Relaxed structures: I4/mmm La2BiO2(101) on Fm-3m Ag(100)

3 cells of La2BiO2(101) on 11 of Ag(100), with [010] along [001]; the film is strained by +1.8% and +0.6% in the plane and −1.0% along its normal. The learned potential PET-MAD placed the film on the substrate, for up to three pairs of terminations. DFT then relaxed up to 6 Å on each side of the interface, with the rest of the substrate held and the rest of the film rigid, and the same atoms of each slab alone.

The interface (66 Ag, 9 Bi, 18 La and 18 O atoms), relaxed in r2SCAN+rVV10:
111
Lattice="2.8869 2.8869 0 -17.3212 14.4344 0 0 0 35.84" pbc="T T F"
Ag -1.446 1.445 6.578
Ag 1.441 1.445 6.578
Ag -4.333 4.332 6.578
Ag -1.446 4.332 6.578
Ag -7.22 7.219 6.578
Ag -4.333 7.219 6.578
Ag -10.107 10.106 6.578
Ag -7.22 10.106 6.578
Ag -12.994 12.993 6.578
Ag -10.107 12.993 6.578
Ag -12.994 15.879 6.578
Ag -2.889 2.887 8.586
Ag -0.002 2.887 8.586
Ag 2.885 2.887 8.586
Ag -5.776 5.774 8.586
Ag -2.889 5.774 8.586
Ag -8.662 8.661 8.586
Ag -5.776 8.661 8.586
Ag -11.549 11.547 8.586
Ag -8.662 11.547 8.586
Ag -14.436 14.434 8.586
Ag -11.549 14.434 8.586
Ag -1.443 1.445 10.631
Ag 1.444 1.445 10.631
Ag -4.33 4.332 10.631
Ag -1.443 4.332 10.631
Ag -7.216 7.219 10.631
Ag -4.33 7.219 10.631
Ag -10.103 10.106 10.631
Ag -7.217 10.106 10.631
Ag -12.99 12.993 10.631
Ag -10.103 12.993 10.631
Ag -12.99 15.879 10.631
Ag -11.55 11.515 12.649
Ag -11.56 14.42 12.638
Ag -0.001 0.02 12.68
Ag -2.86 2.923 12.7
Ag 0.013 2.92 12.698
Ag -5.742 5.801 12.717
Ag -2.859 5.817 12.707
Ag -8.636 8.649 12.685
Ag -5.753 8.675 12.704
Ag -8.657 11.522 12.666
Ag -14.447 14.431 12.652
Ag -10.16 12.966 14.649
Ag 1.461 1.458 14.698
Ag -10.12 10.068 14.68
Ag -13.007 12.946 14.65
Ag -12.979 15.825 14.663
Ag -1.383 1.482 14.751
Ag -4.249 4.398 14.775
Ag -1.378 4.391 14.752
Ag -7.189 7.26 14.769
Ag -4.282 7.293 14.767
Ag -7.208 10.123 14.752
Ag -11.656 11.494 16.608
Ag -14.389 14.335 16.622
Ag -8.756 11.559 16.678
Ag -14.305 17.202 16.69
Ag -2.764 2.962 16.782
Ag 0.116 2.991 16.801
Ag -5.644 5.889 16.797
Ag -2.759 5.867 16.798
Ag -8.697 8.733 16.804
Ag -5.817 8.789 16.79
Ag -11.591 14.368 16.807
Bi -0.709 1.294 18.987
Bi -4.299 7.781 19.049
Bi -10.842 11.934 19.266
O -8.256 9.054 19.45
O -15.089 13.096 19.527
O -1.633 5.186 19.551
La -3.808 4.457 19.75
La -7.543 11.261 19.712
La -14.401 15.288 19.751
La -7.083 7.865 21.039
La -0.449 4.021 21.122
La -13.888 11.91 21.061
O -6.457 10.136 21.449
O -2.705 3.403 21.53
O -13.258 14.149 21.486
Bi 0.2 0.577 22.217
Bi -3.637 7.263 22.232
Bi -10.301 11.162 22.237
O -7.496 8.292 23.384
O -14.236 12.199 23.421
O -0.813 4.453 23.451
La -6.876 10.561 23.722
La -3.086 3.835 23.786
La -13.627 14.482 23.773
La 0.553 3.136 24.796
La -6.183 6.985 24.796
La -12.919 10.835 24.796
O -1.701 2.502 25.243
O -5.55 9.238 25.243
O -12.286 13.088 25.243
Bi -2.611 6.29 26.656
Bi -9.347 10.139 26.656
Bi -16.083 13.988 26.656
O 0.157 3.529 27.175
O -6.579 7.378 27.175
O -13.315 11.227 27.175
La -2.097 2.896 27.471
La -5.947 9.632 27.471
La -12.683 13.481 27.471
La 1.314 2.377 28.698
La -5.422 6.226 28.698
La -9.271 12.962 28.698
O -0.86 1.658 29.112
O -4.709 8.394 29.112
O -11.445 12.243 29.112

The strained slab of I4/mmm La2BiO2(101) alone (9 Bi, 18 La and 18 O atoms), relaxed in r2SCAN+rVV10:
45
Lattice="2.8869 2.8869 0 -17.3212 14.4344 0 0 0 23.04" pbc="T T F"
Bi -0.283 1.12 6.647
Bi -4.133 7.856 6.647
Bi -10.869 11.706 6.647
O -1.454 5.178 6.767
O -8.191 9.027 6.767
O -14.926 12.876 6.767
La -3.621 4.458 6.993
La -7.47 11.194 6.993
La -14.206 15.043 6.993
La -0.32 4.044 8.414
La -7.056 7.893 8.414
La -13.792 11.742 8.414
O -2.608 3.445 8.805
O -6.457 10.181 8.805
O -13.193 14.03 8.805
Bi 0.312 0.526 9.506
Bi -3.538 7.262 9.505
Bi -10.274 11.111 9.506
O -0.726 4.45 10.742
O -7.462 8.3 10.742
O -14.198 12.149 10.742
La -2.998 3.836 11.088
La -6.847 10.571 11.088
La -13.583 14.421 11.088
La 0.607 3.119 12.098
La -6.129 6.968 12.098
La -12.865 10.818 12.098
O -1.647 2.485 12.545
O -5.496 9.221 12.545
O -12.232 13.07 12.545
Bi -2.557 6.273 13.958
Bi -9.293 10.122 13.958
Bi -16.029 13.971 13.958
O 0.211 3.512 14.477
O -6.526 7.361 14.477
O -13.262 11.21 14.477
La -2.044 2.879 14.773
La -5.893 9.615 14.773
La -12.629 13.464 14.773
La 1.368 2.36 16
La -5.368 6.209 16
La -9.217 12.945 16
O -0.806 1.641 16.414
O -4.655 8.377 16.414
O -11.391 12.226 16.414

The interface (66 Ag, 9 Bi, 18 La and 18 O atoms), relaxed in r2SCAN+rVV10:
111
Lattice="2.8869 2.8869 0 -17.3212 14.4344 0 0 0 35.84" pbc="T T F"
Ag -1.446 1.445 6.872
Ag 1.441 1.445 6.872
Ag -4.333 4.332 6.872
Ag -1.446 4.332 6.872
Ag -7.22 7.219 6.872
Ag -4.333 7.219 6.872
Ag -10.107 10.106 6.872
Ag -7.22 10.106 6.872
Ag -12.994 12.993 6.872
Ag -10.107 12.993 6.872
Ag -12.994 15.879 6.872
Ag -2.889 2.887 8.88
Ag -0.002 2.887 8.88
Ag 2.885 2.887 8.88
Ag -5.776 5.774 8.88
Ag -2.889 5.774 8.88
Ag -8.662 8.661 8.88
Ag -5.776 8.661 8.88
Ag -11.549 11.547 8.88
Ag -8.662 11.547 8.88
Ag -14.436 14.434 8.88
Ag -11.549 14.434 8.88
Ag -1.443 1.445 10.926
Ag 1.444 1.445 10.926
Ag -4.33 4.332 10.926
Ag -1.443 4.332 10.926
Ag -7.216 7.219 10.926
Ag -4.33 7.219 10.926
Ag -10.103 10.106 10.926
Ag -7.217 10.106 10.926
Ag -12.99 12.993 10.926
Ag -10.103 12.993 10.926
Ag -12.99 15.879 10.926
Ag -0.02 0.023 12.939
Ag -14.441 14.442 12.931
Ag -11.534 14.423 12.937
Ag -2.889 2.893 12.984
Ag -0.014 2.904 12.963
Ag -5.764 5.768 12.991
Ag -2.88 5.771 13
Ag -8.655 8.658 12.991
Ag -5.76 8.652 12.986
Ag -11.533 11.537 12.952
Ag -8.65 11.54 12.979
Ag -12.989 12.99 14.899
Ag -13.035 15.923 14.916
Ag -1.424 1.427 14.993
Ag -7.215 10.106 14.999
Ag -10.15 10.153 15.034
Ag -10.075 12.966 15.023
Ag -15.863 15.866 14.974
Ag -4.311 4.317 15.052
Ag -1.43 4.321 15.051
Ag -7.189 7.196 15.052
Ag -4.307 7.199 15.05
Ag -11.606 14.494 16.728
Ag -8.721 8.724 16.911
Ag 0.094 2.796 16.965
Ag -2.853 2.862 17.028
Ag -5.754 8.649 17.03
Ag -5.709 5.718 17.099
Ag -2.857 5.749 17.135
Ag -11.592 11.595 17.115
Ag -8.671 11.563 17.133
Ag -14.437 14.44 17.072
Ag -14.374 17.262 17.058
O -1.836 1.87 19.351
O -5.595 8.514 19.369
O -12.223 12.257 19.356
La -1.102 4.021 19.735
La -7.758 7.789 19.727
La -11.532 14.454 19.695
La -0.437 0.471 20.655
La -4.218 7.138 20.707
La -10.907 10.941 20.763
O 0.263 2.658 21.066
O -6.423 6.456 21.079
O -10.242 13.164 21.116
Bi -14.237 14.271 21.945
Bi -7.479 10.399 22.043
Bi -3.657 3.691 22.072
O -0.758 0.792 22.975
O -4.606 7.526 22.989
O -11.344 11.378 23.02
La -0.114 3.035 23.419
La -6.846 6.88 23.425
La -10.697 13.618 23.435
La -3.324 6.251 24.61
La -10.06 10.1 24.61
La -13.909 16.836 24.61
O 1.153 1.764 24.899
O -5.583 5.613 24.899
O -9.432 12.349 24.899
Bi -2.74 2.768 26.103
Bi -6.589 9.504 26.103
Bi -13.325 13.354 26.103
O -3.733 6.653 26.863
O -10.469 10.502 26.863
O -17.205 14.352 26.863
La 0.732 2.188 27.252
La -6.004 6.037 27.252
La -9.853 12.773 27.252
La -2.673 5.594 28.655
La -9.409 9.443 28.655
La -13.258 16.179 28.655
O -4.844 4.874 28.862
O -8.693 11.61 28.862
O -15.429 15.46 28.862
Bi -2.166 2.197 29.007
Bi -6.015 8.933 29.007
Bi -12.751 12.782 29.007

The strained slab of I4/mmm La2BiO2(101) alone (9 Bi, 18 La and 18 O atoms), relaxed in r2SCAN+rVV10:
45
Lattice="2.8869 2.8869 0 -17.3212 14.4344 0 0 0 23.04" pbc="T T F"
O -1.606 1.644 6.687
O -5.455 8.38 6.687
O -12.191 12.23 6.687
La -0.9 3.825 7.136
La -7.636 7.674 7.136
La -11.485 14.41 7.136
La -0.32 0.358 8.274
La -4.169 7.094 8.274
La -10.905 10.944 8.274
O 0.317 2.609 8.573
O -6.419 6.458 8.572
O -10.268 13.194 8.572
Bi -3.637 3.676 9.258
Bi -7.486 10.412 9.257
Bi -14.222 14.261 9.258
O -0.78 0.819 10.475
O -4.629 7.555 10.475
O -11.365 11.405 10.475
La -0.146 3.072 10.891
La -6.882 6.921 10.891
La -10.731 13.658 10.891
La -3.303 6.237 12.016
La -10.039 10.086 12.016
La -13.888 16.822 12.016
O 1.175 1.75 12.305
O -5.561 5.599 12.305
O -9.411 12.335 12.305
Bi -2.718 2.754 13.509
Bi -6.567 9.49 13.509
Bi -13.303 13.339 13.509
O -3.712 6.639 14.27
O -10.447 10.488 14.27
O -17.183 14.337 14.27
La 0.753 2.173 14.658
La -5.983 6.023 14.658
La -9.832 12.759 14.658
La -2.652 5.58 16.061
La -9.388 9.429 16.061
La -13.237 16.165 16.061
O -4.823 4.86 16.268
O -8.672 11.596 16.268
O -15.408 15.445 16.268
Bi -2.145 2.183 16.413
Bi -5.994 8.919 16.413
Bi -12.73 12.768 16.413
